Relaxed structures from a DFT study of these cases:
- a Ga dangling bond (backed by three N) with added H near the interface of SiO2 on the polar faces of GaN
- a Ga dangling bond (backed by three N) near the interface of SiO2 on the polar faces of GaN

They can include metastable forms and reference structures, such as a clean host or a free molecule. Learned potentials proposed many of the starting structures, and made any amorphous part.

A periodic cell (Ga79H7N75O73Si33, net moment 1 μB), relaxed in r2SCAN:
267
Lattice="11.4786 0 0 -0.4415 11.4701 0 0.483 -0.349 25.1699" pbc="T T T"
N 2.297 8.858 0.405
N 8.455 7.225 0.472
N 4.583 11.113 0.58
N 9.373 4.184 0.737
N 6.212 4.883 0.706
N 3.208 5.738 0.689
N 0.121 6.515 0.661
N 5.406 8.013 0.664
N 1.887 0.468 0.82
N 7.155 1.916 0.842
N 1.032 3.451 0.787
N 10.707 9.562 0.799
N 7.716 10.361 0.816
N 10.333 1.16 0.856
N 4.107 2.722 0.945
Ga 11.194 4.759 1.231
Ga 7.957 5.477 1.161
Ga 1.881 7.08 1.242
Ga 10.248 7.742 1.239
Ga 4.064 9.35 1.2
Ga 3.713 0.883 1.34
Ga 8.948 2.345 1.306
Ga 7.186 8.559 1.312
Ga 1.025 10.096 1.298
Ga 6.739 0.103 1.371
Ga 2.769 3.999 1.421
Ga 4.975 6.213 1.358
Ga 0.565 1.701 1.48
Ga 5.868 3.192 1.508
Ga 9.452 10.874 1.478
N 11.187 4.734 3.228
N 8.029 5.518 3.189
N 1.889 7.049 3.222
N 10.239 7.772 3.224
N 4.083 9.318 3.195
N 6.744 0.123 3.323
N 3.669 0.894 3.312
N 8.934 2.398 3.305
N 2.758 3.979 3.348
Ga 9.388 4.215 3.308
N 4.981 6.254 3.295
N 7.184 8.534 3.26
N 1.011 10.074 3.256
N 0.572 1.682 3.395
N 5.864 3.197 3.417
N 9.41 10.846 3.396
Ga 3.206 5.774 3.942
Ga 0.115 6.535 3.893
Ga 8.501 7.269 3.94
Ga 5.403 8.052 3.917
Ga 2.34 8.82 3.92
Ga 10.737 9.542 3.943
Ga 1.905 0.376 3.961
Ga 10.288 1.163 4.016
Ga 7.171 1.9 4.001
Ga 4.075 2.679 3.999
Ga 1 3.467 3.99
Ga 6.3 4.997 3.985
Ga 7.626 10.316 3.967
Ga 4.532 11.079 3.952
H 9.171 4.432 5.171
N 1.88 0.383 5.904
N 7.164 1.917 5.927
N 4.07 2.693 5.939
N 0.982 3.464 5.912
N 6.299 5.006 5.923
N 3.214 5.761 5.879
N 0.113 6.516 5.856
N 8.49 7.267 5.896
N 5.416 8.048 5.875
N 2.338 8.828 5.869
N 10.737 9.551 5.886
N 7.626 10.325 5.911
N 4.534 11.09 5.901
N 10.271 1.166 5.951
N 9.342 4.26 6.152
Ga 1.9 7.045 6.51
Ga 10.258 7.789 6.549
Ga 6.736 0.122 6.575
Ga 3.642 0.887 6.564
Ga 0.585 1.67 6.577
Ga 8.911 2.397 6.587
Ga 5.846 3.217 6.571
Ga 2.746 3.992 6.563
Ga 11.19 4.749 6.581
Ga 4.962 6.279 6.584
Ga 7.169 8.555 6.581
Ga 4.101 9.31 6.573
Ga 1.009 10.077 6.583
Ga 9.406 10.811 6.553
Ga 7.975 5.571 6.708
N 1.919 7.045 8.424
N 6.752 0.134 8.514
N 3.636 0.89 8.5
N 0.595 1.665 8.521
N 8.91 2.443 8.491
N 5.836 3.229 8.505
N 2.708 4.001 8.493
N 11.139 4.713 8.5
N 4.976 6.272 8.531
N 10.25 7.791 8.491
N 7.184 8.555 8.53
N 4.121 9.307 8.511
N 1.012 10.084 8.542
N 9.43 10.806 8.49
N 8.007 5.518 8.623
Ga 10.263 1.161 9.043
Ga 0.159 6.529 9.027
Ga 4.04 2.714 9.075
Ga 1.902 0.385 9.238
Ga 7.144 1.936 9.158
Ga 0.973 3.449 9.216
Ga 9.363 4.216 9.164
Ga 3.203 5.771 9.186
Ga 8.496 7.303 9.243
Ga 2.355 8.798 9.179
Ga 10.749 9.539 9.221
Ga 7.662 10.339 9.174
Ga 4.531 11.096 9.164
Ga 6.229 4.986 9.286
Ga 5.431 8.042 9.254
N 10.226 1.176 10.912
N 0.218 6.516 10.883
N 3.976 2.753 10.954
N 7.123 1.957 11.091
N 9.353 4.202 11.091
N 3.221 5.757 11.101
N 2.38 8.792 11.083
N 7.732 10.363 11.111
N 4.536 11.14 11.096
N 0.895 3.419 11.225
N 8.513 7.27 11.204
N 5.486 8.037 11.21
N 10.786 9.486 11.249
N 1.92 0.396 11.28
N 6.203 4.946 11.279
Ga 11.106 4.84 11.625
Ga 6.771 0.146 11.691
Ga 3.756 1.018 11.72
Ga 0.43 1.554 11.73
Ga 8.913 2.408 11.688
Ga 5.709 3.11 11.747
Ga 10.351 7.598 11.691
Ga 9.527 10.895 11.695
Ga 2.718 3.999 11.805
Ga 8.007 5.449 11.787
Ga 1.905 7.02 11.787
Ga 7.236 8.614 11.886
Ga 4.119 9.337 11.879
Ga 1.119 10.007 11.913
Ga 4.907 6.296 11.963
O 10.638 6.033 13.078
O 10.96 0.33 13.201
O 4.882 2.058 13.214
H 2.721 3.944 13.329
H 1.692 6.91 13.295
O 6.711 -0.069 13.454
O 8.967 2.021 13.458
O 8.181 5.306 13.577
O 7.418 8.978 13.671
O 1.41 9.757 13.684
O 4.781 6.382 13.796
Si 9.833 0.937 14.275
Si 9.603 5.582 14.259
Si 7.083 10.392 14.398
Si 4.962 2.43 14.814
O 8.513 11.134 14.787
O 6.061 3.644 14.884
Si 2.369 9.507 14.941
O 10.128 4.262 15.004
O 3.131 8.081 14.975
O 3.514 10.671 14.976
Si 3.922 6.684 15.129
O 3.511 2.915 15.338
O 2.815 5.49 15.345
O 9.618 6.844 15.279
O 10.593 1.684 15.493
O 0.98 3.512 15.697
O 6.091 10.248 15.69
O 5.432 1.209 15.752
Si 2.496 4.023 15.936
Si 10.895 3.211 15.955
O 7.374 5.84 16.049
Si 4.73 11.087 15.966
Si 6.78 4.312 16.174
O 1.52 9.606 16.309
Si 8.517 6.953 16.442
O 4.794 6.784 16.541
O 7.906 3.291 16.718
O 8.17 8.527 16.668
O 10.478 9.895 16.857
O 5.63 4.44 17.318
O 10.356 3.352 17.498
O 2.635 4.091 17.526
Si 0.474 9.614 17.501
Si 9 9.664 17.487
O 4.249 10.806 17.488
O 8.078 10.979 17.694
Si 5.272 5.936 17.855
O 9.12 6.481 17.872
Si 8.823 3.205 18.06
O 0.506 8.185 18.295
O 0.883 10.809 18.541
O 6.6 6.436 18.696
O 8.577 1.825 18.851
Si 2.747 4.87 18.914
O 4.064 5.821 18.922
Si 4.87 -0.161 19.009
Si 7.995 0.328 19.006
O 9.367 9.211 19.011
O 8.357 4.369 19.102
Si 8.133 5.976 19.058
O 6.405 0.308 19.172
O 1.456 5.812 19.18
O 3.964 1.167 19.258
Si 0.99 7.31 19.569
O 2.886 3.673 19.976
O 4.02 10.064 19.996
Si 1.18 -0.128 20.067
O 2.264 8.055 20.229
O 1.63 1.412 20.296
Si 3.111 2.109 20.273
Si 9.423 10.114 20.36
O 8.134 11.082 20.351
O 8.596 6.627 20.459
O 10.683 11.117 20.509
O 11.239 7.132 20.639
Si 2.866 9.388 20.92
O 1.674 10.473 21.056
Si 9.777 7.371 21.275
O 9.487 8.953 21.473
O 3.962 2.189 21.647
O 5.351 0.029 22.308
O 3.255 8.942 22.448
Si 4.839 1.47 22.771
O 9.68 6.751 22.808
O 5.735 8.951 23.384
O 6.063 2.231 23.534
O 4.897 4.45 23.474
O 2.314 5.057 23.524
O 1.113 7.673 23.457
O 11.072 4.574 23.578
O 6.98 6.555 23.628
O 1.14 1.197 23.686
O 9.777 2.211 23.657
O 8.364 4.403 23.654
Si 2.29 8.713 23.746
O 7.781 -0.244 23.779
O 4.282 6.9 23.773
O 8.307 8.642 23.793
O 1.636 10.207 23.849
O 9.908 10.638 23.779
Ga 5.594 10.689 23.754
O 3.713 1.034 23.929
Ga 6.583 3.995 23.931
Ga 0.757 5.933 23.865
Si 8.531 7.065 23.902
Ga 10.886 0.862 24.048
Si 9.79 3.756 24.048
Si 3.766 5.379 24.059
Si 5.738 7.551 24.062
Si 2.324 0.282 24.229
Si 8.44 10.173 24.212
H 1.552 3.02 24.935
H 7.565 1.522 24.987
H 11.135 9.33 24.952
H 4.661 2.393 25.1

A periodic cell (Ga79H7N75O73Si33, charge +1), relaxed in HSE06:
267
Lattice="11.4786 0 0 -0.4415 11.4701 0 0.483 -0.349 25.1699" pbc="T T T"
N 2.302 8.863 0.436
N 8.474 7.244 0.474
N 4.597 11.128 0.603
N 9.423 4.169 0.681
N 3.19 5.753 0.703
N 0.112 6.487 0.711
N 5.414 8.053 0.653
N 1.892 0.469 0.844
N 10.715 9.579 0.828
N 7.729 10.357 0.844
N 10.321 1.197 0.901
N 7.232 1.901 0.853
N 4.069 2.717 0.927
N 1.019 3.477 0.856
N 6.258 4.908 0.918
Ga 8.105 5.468 1.149
Ga 4.065 9.37 1.215
Ga 4.928 6.293 1.296
Ga 1.86 7.088 1.269
Ga 10.267 7.757 1.256
Ga 7.203 8.559 1.32
Ga 1.03 10.102 1.32
Ga 6.764 0.1 1.39
Ga 3.707 0.875 1.363
Ga 8.992 2.434 1.441
Ga 5.853 3.073 1.403
Ga 2.76 4.013 1.445
Ga 11.145 4.748 1.375
Ga 0.569 1.71 1.501
Ga 9.461 10.9 1.495
Ga 6.327 4.982 3.186
N 8.131 5.523 3.183
N 10.254 7.787 3.244
N 4.095 9.323 3.218
N 6.754 0.127 3.344
N 3.68 0.9 3.334
N 11.154 4.731 3.326
N 4.96 6.295 3.263
N 1.899 7.055 3.25
N 7.189 8.538 3.272
N 1.025 10.079 3.28
N 0.585 1.686 3.419
N 8.951 2.449 3.386
N 5.863 3.155 3.36
N 2.776 3.99 3.371
N 9.418 10.855 3.416
Ga 0.12 6.533 3.912
Ga 8.51 7.275 3.94
Ga 5.419 8.063 3.934
Ga 2.349 8.825 3.936
Ga 1.911 0.384 3.972
Ga 10.291 1.176 4.03
Ga 7.197 1.906 4.01
Ga 4.085 2.689 4.005
Ga 1.004 3.479 4.005
Ga 9.384 4.245 3.968
Ga 3.214 5.779 3.958
Ga 10.745 9.552 3.951
Ga 7.639 10.321 3.975
Ga 4.545 11.085 3.965
H 6.264 5.036 5.16
N 1.892 0.384 5.92
N 7.169 1.919 5.941
N 4.081 2.696 5.95
N 1.001 3.465 5.931
N 9.365 4.251 5.913
N 3.231 5.769 5.899
N 0.123 6.525 5.879
N 8.501 7.273 5.899
N 5.422 8.047 5.901
N 2.35 8.831 5.894
N 10.746 9.561 5.9
N 7.634 10.32 5.925
N 4.545 11.093 5.924
N 10.282 1.169 5.971
N 6.291 5.001 6.164
Ga 8.937 2.455 6.548
Ga 11.152 4.732 6.539
Ga 1.898 7.044 6.514
Ga 10.271 7.798 6.545
Ga 6.756 0.124 6.575
Ga 3.645 0.891 6.564
Ga 0.593 1.674 6.575
Ga 5.842 3.16 6.62
Ga 2.751 3.997 6.57
Ga 4.935 6.317 6.649
Ga 7.186 8.547 6.584
Ga 4.108 9.319 6.582
Ga 1.013 10.083 6.583
Ga 9.414 10.821 6.553
Ga 8.102 5.526 6.651
N 1.925 7.042 8.438
N 6.763 0.135 8.526
N 3.64 0.9 8.509
N 0.605 1.665 8.525
N 8.917 2.452 8.469
N 5.839 3.214 8.543
N 2.718 4.009 8.505
N 11.138 4.711 8.476
N 10.258 7.796 8.493
N 7.195 8.551 8.542
N 9.433 10.807 8.496
N 8.038 5.509 8.59
N 4.977 6.279 8.582
N 4.127 9.314 8.551
N 1.014 10.089 8.553
Ga 10.267 1.169 9.021
Ga 0.154 6.518 9.009
Ga 4.039 2.721 9.09
Ga 4.543 11.131 9.136
Ga 1.905 0.392 9.238
Ga 7.168 1.937 9.157
Ga 0.972 3.455 9.197
Ga 9.376 4.213 9.152
Ga 3.2 5.769 9.208
Ga 8.513 7.287 9.224
Ga 5.46 8.035 9.237
Ga 2.332 8.793 9.15
Ga 10.747 9.541 9.217
Ga 7.674 10.338 9.176
Ga 6.261 4.981 9.27
N 10.23 1.18 10.893
N 0.217 6.518 10.871
N 3.98 2.757 10.966
N 7.124 1.952 11.094
N 9.355 4.201 11.081
N 3.217 5.761 11.123
N 2.372 8.798 11.093
N 7.74 10.365 11.118
N 4.532 11.15 11.113
N 0.891 3.425 11.212
N 8.507 7.27 11.191
N 5.48 8.055 11.243
N 1.928 0.404 11.285
N 6.213 4.952 11.27
N 10.789 9.483 11.251
Ga 4.123 9.343 11.491
Ga 11.102 4.841 11.616
Ga 6.798 0.155 11.709
Ga 0.429 1.567 11.71
Ga 8.922 2.41 11.676
Ga 5.716 3.114 11.741
Ga 10.347 7.591 11.684
Ga 9.538 10.906 11.682
Ga 3.745 1.045 11.752
Ga 2.705 3.993 11.808
Ga 8.018 5.446 11.786
Ga 1.885 7.002 11.794
Ga 7.27 8.62 11.9
Ga 1.093 10.033 11.925
Ga 4.908 6.266 11.976
O 10.624 6.044 13.059
O 10.966 0.337 13.177
O 4.879 2.046 13.213
H 2.703 3.917 13.335
H 1.652 6.95 13.305
O 6.648 -0.168 13.445
O 8.951 1.991 13.434
O 8.19 5.296 13.57
O 7.41 8.946 13.686
O 1.489 9.774 13.663
O 4.786 6.383 13.794
Si 9.834 0.93 14.255
Si 9.608 5.574 14.255
Si 7.082 10.362 14.406
O 8.51 11.121 14.735
Si 4.956 2.419 14.82
O 6.056 3.628 14.886
O 3.142 8.064 14.928
O 10.154 4.248 14.969
Si 2.387 9.491 14.954
O 3.562 10.62 14.969
Si 3.921 6.664 15.13
O 3.506 2.905 15.334
O 2.814 5.473 15.318
O 9.62 6.821 15.283
O 10.591 1.677 15.466
O 5.424 1.19 15.742
O 0.982 3.492 15.696
O 6.118 10.247 15.715
Si 10.895 3.2 15.943
Si 2.491 4.014 15.934
O 7.368 5.833 16.038
Si 4.747 11.072 15.981
Si 6.776 4.307 16.173
O 1.527 9.581 16.303
Si 8.516 6.935 16.445
O 4.778 6.77 16.541
O 7.903 3.293 16.713
O 8.188 8.51 16.671
O 10.494 9.862 16.855
O 5.624 4.435 17.308
O 10.347 3.338 17.477
O 2.631 4.108 17.517
Si 0.487 9.59 17.507
Si 9.02 9.642 17.494
O 4.249 10.795 17.492
O 8.109 10.963 17.691
Si 5.268 5.925 17.856
O 9.113 6.454 17.868
Si 8.819 3.194 18.053
O 0.532 8.164 18.297
O 0.893 10.79 18.534
O 6.599 6.418 18.69
O 8.567 1.812 18.831
Si 2.75 4.86 18.918
O 4.065 5.811 18.923
Si 4.884 -0.191 19.021
Si 8.01 0.309 18.996
O 9.387 9.198 19.014
O 8.357 4.351 19.102
Si 8.131 5.957 19.057
O 6.423 0.26 19.163
O 1.46 5.794 19.201
O 3.995 1.144 19.278
Si 0.993 7.292 19.582
O 2.904 3.649 19.957
O 4.025 10.037 20.005
Si 1.193 -0.144 20.059
O 2.265 8.034 20.244
O 1.651 1.392 20.285
Si 3.127 2.091 20.271
O 8.156 11.079 20.343
O 8.595 6.616 20.45
Si 9.437 10.107 20.358
O 10.699 11.102 20.5
O 11.232 7.129 20.638
Si 2.866 9.367 20.929
O 1.681 10.457 21.048
Si 9.769 7.366 21.269
O 9.483 8.948 21.471
O 3.968 2.192 21.652
O 5.367 0.033 22.319
O 3.233 8.929 22.464
Si 4.832 1.461 22.773
O 9.65 6.76 22.802
O 5.727 8.964 23.364
O 6.052 2.226 23.543
O 11.049 4.609 23.514
O 2.332 5.046 23.537
O 1.121 7.649 23.526
O 9.796 2.224 23.588
O 4.934 4.467 23.578
O 1.133 1.201 23.747
O 8.357 4.398 23.728
O 6.984 6.563 23.652
O 7.79 -0.235 23.822
O 4.292 6.906 23.787
Si 2.283 8.709 23.771
O 8.291 8.66 23.807
Ga 5.61 10.696 23.764
O 9.916 10.652 23.837
O 3.709 1.019 23.927
Ga 6.611 3.961 23.902
Ga 0.765 5.899 23.912
Si 8.533 7.087 23.91
O 1.636 10.204 23.876
Si 9.821 3.749 24.037
Ga 10.87 0.89 24.091
Si 3.766 5.395 24.083
Si 5.746 7.573 24.05
Si 8.45 10.181 24.246
Si 2.32 0.279 24.254
H 7.725 1.467 25.001
H 1.511 3.07 25.004
H 11.144 9.351 24.983
H 4.552 2.364 25.082

A periodic cell (Ga79H7N75O73Si33, charge +1), relaxed in HSE06:
267
Lattice="11.4786 0 0 -0.4415 11.4701 0 0.483 -0.349 25.1699" pbc="T T T"
N 2.307 8.865 0.43
N 8.462 7.237 0.485
N 4.588 11.12 0.608
N 6.212 4.889 0.729
N 3.214 5.743 0.71
N 0.132 6.525 0.686
N 5.412 8.018 0.691
N 1.897 0.472 0.844
N 1.041 3.454 0.807
N 9.38 4.194 0.784
N 10.716 9.569 0.821
N 7.722 10.364 0.843
N 10.339 1.163 0.88
N 7.159 1.921 0.865
N 4.114 2.725 0.969
Ga 11.213 4.769 1.242
Ga 7.953 5.492 1.163
Ga 4.072 9.357 1.216
Ga 8.951 2.342 1.317
Ga 1.891 7.089 1.257
Ga 10.255 7.75 1.25
Ga 7.192 8.564 1.325
Ga 1.034 10.101 1.311
Ga 6.745 0.108 1.388
Ga 3.72 0.888 1.36
Ga 2.778 4.003 1.434
Ga 4.978 6.219 1.374
Ga 0.572 1.705 1.493
Ga 5.873 3.197 1.525
Ga 9.459 10.878 1.493
N 11.192 4.742 3.243
N 8.029 5.529 3.199
N 1.894 7.057 3.243
N 10.244 7.779 3.24
N 4.088 9.325 3.218
N 6.749 0.13 3.345
N 3.674 0.899 3.336
N 8.939 2.41 3.321
Ga 9.39 4.229 3.264
N 4.984 6.263 3.315
N 7.188 8.541 3.279
N 1.017 10.079 3.275
N 0.577 1.688 3.411
N 5.869 3.204 3.436
N 2.763 3.986 3.365
N 9.414 10.853 3.414
Ga 0.119 6.54 3.897
Ga 8.505 7.274 3.944
Ga 5.408 8.059 3.927
Ga 2.345 8.827 3.931
Ga 10.741 9.549 3.949
Ga 1.908 0.382 3.968
Ga 10.29 1.174 4.02
Ga 7.179 1.909 4.008
Ga 4.079 2.686 4.006
Ga 1.002 3.475 3.995
Ga 6.307 5.004 3.987
Ga 3.209 5.78 3.95
Ga 7.631 10.322 3.974
Ga 4.538 11.085 3.964
H 9.188 4.379 5.173
N 1.883 0.388 5.917
N 7.169 1.922 5.94
N 0.984 3.47 5.921
N 6.303 5.011 5.932
N 3.217 5.767 5.893
N 0.115 6.521 5.867
N 8.494 7.273 5.905
N 5.418 8.055 5.896
N 2.341 8.834 5.89
N 10.74 9.556 5.898
N 7.629 10.329 5.925
N 4.537 11.094 5.923
N 10.274 1.171 5.963
N 4.073 2.699 5.951
N 9.344 4.259 6.159
Ga 1.899 7.047 6.508
Ga 10.262 7.793 6.548
Ga 6.743 0.129 6.573
Ga 3.642 0.897 6.561
Ga 0.586 1.677 6.575
Ga 8.916 2.401 6.592
Ga 5.851 3.222 6.568
Ga 2.747 3.997 6.562
Ga 11.188 4.752 6.578
Ga 4.966 6.28 6.579
Ga 7.177 8.559 6.578
Ga 4.103 9.315 6.577
Ga 1.008 10.085 6.58
Ga 9.41 10.817 6.551
Ga 7.984 5.571 6.698
N 1.916 7.046 8.431
N 6.756 0.141 8.524
N 3.635 0.901 8.506
N 0.599 1.67 8.525
N 8.912 2.445 8.498
N 5.839 3.232 8.509
N 2.709 4.009 8.497
N 11.139 4.716 8.502
N 4.979 6.272 8.537
N 10.253 7.796 8.496
N 7.191 8.559 8.538
N 4.12 9.315 8.546
N 9.429 10.81 8.495
N 8.01 5.522 8.62
N 1.008 10.093 8.551
Ga 10.268 1.166 9.037
Ga 0.152 6.527 9.023
Ga 4.042 2.727 9.07
Ga 2.327 8.796 9.146
Ga 4.537 11.132 9.13
Ga 1.901 0.396 9.236
Ga 7.149 1.946 9.154
Ga 0.973 3.455 9.211
Ga 9.364 4.221 9.157
Ga 3.202 5.774 9.182
Ga 8.505 7.3 9.236
Ga 5.452 8.027 9.214
Ga 10.742 9.543 9.218
Ga 7.667 10.345 9.174
Ga 6.239 4.984 9.278
N 10.23 1.182 10.905
N 3.981 2.759 10.949
N 0.214 6.524 10.882
N 7.116 1.958 11.092
N 9.351 4.207 11.085
N 3.219 5.767 11.101
N 2.368 8.801 11.088
N 7.736 10.37 11.117
N 4.528 11.151 11.108
N 0.891 3.427 11.222
N 8.505 7.276 11.198
N 5.477 8.053 11.227
N 1.925 0.407 11.284
N 6.205 4.955 11.274
N 10.785 9.486 11.253
Ga 4.121 9.342 11.478
Ga 11.099 4.845 11.622
Ga 6.793 0.16 11.706
Ga 3.743 1.049 11.741
Ga 0.429 1.568 11.723
Ga 8.916 2.414 11.675
Ga 5.709 3.117 11.744
Ga 10.344 7.596 11.695
Ga 9.534 10.907 11.688
Ga 2.712 4 11.796
Ga 8.011 5.452 11.787
Ga 1.89 7.003 11.789
Ga 7.261 8.625 11.896
Ga 1.092 10.034 11.924
Ga 4.901 6.271 11.973
O 10.619 6.049 13.066
O 10.967 0.34 13.184
O 4.87 2.051 13.208
H 2.734 3.94 13.323
H 1.673 6.94 13.302
O 6.644 -0.158 13.443
O 8.947 1.992 13.432
O 8.184 5.303 13.571
O 7.399 8.951 13.681
O 1.484 9.767 13.662
O 4.778 6.392 13.791
Si 9.829 0.933 14.256
Si 9.601 5.578 14.259
Si 7.075 10.368 14.403
O 8.505 11.122 14.731
Si 4.948 2.422 14.816
O 6.051 3.628 14.887
O 3.136 8.064 14.938
O 10.144 4.249 14.97
Si 2.381 9.49 14.956
O 3.556 10.62 14.967
Si 3.918 6.665 15.131
O 3.497 2.906 15.329
O 2.812 5.473 15.318
O 9.615 6.823 15.289
O 10.583 1.68 15.469
O 5.416 1.193 15.737
O 0.975 3.497 15.692
O 6.113 10.251 15.712
Si 10.889 3.203 15.944
Si 2.486 4.015 15.933
O 7.367 5.827 16.043
Si 4.741 11.074 15.978
Si 6.772 4.302 16.177
O 1.52 9.586 16.304
O 4.779 6.765 16.541
Si 8.511 6.931 16.452
O 7.898 3.285 16.716
O 8.18 8.506 16.678
O 10.488 9.856 16.854
O 5.621 4.43 17.312
O 10.343 3.342 17.478
O 2.627 4.105 17.516
Si 0.48 9.589 17.508
Si 9.015 9.638 17.497
O 4.246 10.8 17.49
O 8.105 10.959 17.692
Si 5.266 5.921 17.859
O 9.11 6.452 17.875
Si 8.816 3.191 18.055
O 0.529 8.163 18.298
O 0.881 10.791 18.534
O 6.597 6.414 18.694
O 8.573 1.808 18.833
Si 2.746 4.856 18.918
O 4.061 5.807 18.922
Si 4.883 -0.186 19.019
Si 8.01 0.307 18.998
O 9.387 9.197 19.016
O 8.353 4.347 19.104
Si 8.127 5.952 19.064
O 6.422 0.265 19.162
O 1.456 5.791 19.2
O 3.992 1.145 19.279
Si 0.994 7.29 19.582
O 2.895 3.645 19.957
O 4.03 10.038 19.999
Si 1.19 -0.148 20.062
O 2.27 8.03 20.239
O 1.649 1.387 20.291
Si 3.125 2.089 20.277
O 8.154 11.076 20.345
Si 9.436 10.102 20.362
O 8.597 6.608 20.457
O 10.698 11.097 20.511
O 11.235 7.125 20.642
Si 2.873 9.363 20.922
O 1.683 10.447 21.043
Si 9.771 7.36 21.274
O 9.48 8.94 21.472
O 3.962 2.189 21.657
O 5.354 0.045 22.339
O 3.256 8.929 22.453
Si 4.838 1.485 22.789
O 9.665 6.753 22.81
O 5.731 8.963 23.422
O 4.912 4.483 23.486
O 2.327 5.065 23.549
O 1.124 7.683 23.494
O 6.054 2.251 23.553
O 11.075 4.593 23.63
O 1.145 1.195 23.723
O 9.788 2.227 23.706
O 8.372 4.418 23.707
O 6.981 6.567 23.653
O 7.785 -0.235 23.821
O 4.282 6.918 23.809
Si 2.308 8.716 23.762
O 8.306 8.652 23.812
O 9.908 10.644 23.814
Ga 5.602 10.702 23.774
Ga 6.586 4.007 23.947
Ga 0.776 5.942 23.887
Si 8.531 7.076 23.913
O 1.672 10.215 23.869
O 3.717 1.055 23.952
Ga 10.892 0.866 24.068
Si 9.798 3.77 24.087
Si 3.776 5.394 24.079
Si 5.742 7.561 24.088
Si 8.442 10.178 24.24
Si 2.338 0.289 24.253
H 7.568 1.523 25.013
H 1.561 3.02 24.957
H 11.143 9.34 24.976
H 4.668 2.386 25.124
